Relaxed crystal structures

Zr6O11 (Pmm2), relaxed in r2SCAN:
{"group": "Pmm2", "cell": {"a": 3.587, "b": 3.604, "c": 15.612}, "sites": [["Zr", "1a", 0, 0, 0], ["Zr", "1a", 0, 0, 0.3313], ["Zr", "1a", 0, 0, 0.6645], ["Zr", "1d", 0.5, 0.5, 0.1665], ["Zr", "1d", 0.5, 0.5, 0.4969], ["Zr", "1d", 0.5, 0.5, 0.8319], ["O", "1b", 0, 0.5, 0.0655], ["O", "1b", 0, 0.5, 0.2337], ["O", "1b", 0, 0.5, 0.3972], ["O", "1b", 0, 0.5, 0.5641], ["O", "1b", 0, 0.5, 0.7311], ["O", "1b", 0, 0.5, 0.8984], ["O", "1c", 0.5, 0, 0.1046], ["O", "1c", 0.5, 0, 0.4311], ["O", "1c", 0.5, 0, 0.5989], ["O", "1c", 0.5, 0, 0.7669], ["O", "1c", 0.5, 0, 0.9351]]}

HfZrNi2Ge2 (P-4m2), relaxed in r2SCAN:
{"group": "P-4m2", "cell": {"a": 4.128, "c": 5.838}, "sites": [["Zr", "1a", 0, 0, 0], ["Hf", "1c", 0.5, 0.5, 0.5], ["Ni", "2g", 0, 0.5, 0.2512], ["Ge", "1b", 0.5, 0.5, 0], ["Ge", "1d", 0, 0, 0.5]]}

ZrTiNi2Ge2 (P-4m2), relaxed in r2SCAN:
{"group": "P-4m2", "cell": {"a": 4.062, "c": 5.746}, "sites": [["Zr", "1a", 0, 0, 0], ["Ti", "1c", 0.5, 0.5, 0.5], ["Ni", "2g", 0, 0.5, 0.2615], ["Ge", "1b", 0.5, 0.5, 0], ["Ge", "1d", 0, 0, 0.5]]}

ZrNiGe (P-62m), relaxed in r2SCAN:
{"group": "P-62m", "cell": {"a": 6.49, "c": 3.842}, "sites": [["Zr", "3g", 0.5821, 0, 0.5], ["Ni", "3f", 0.2471, 0, 0], ["Ge", "2c", "1/3", "2/3", 0], ["Ge", "1b", 0, 0, 0.5]]}
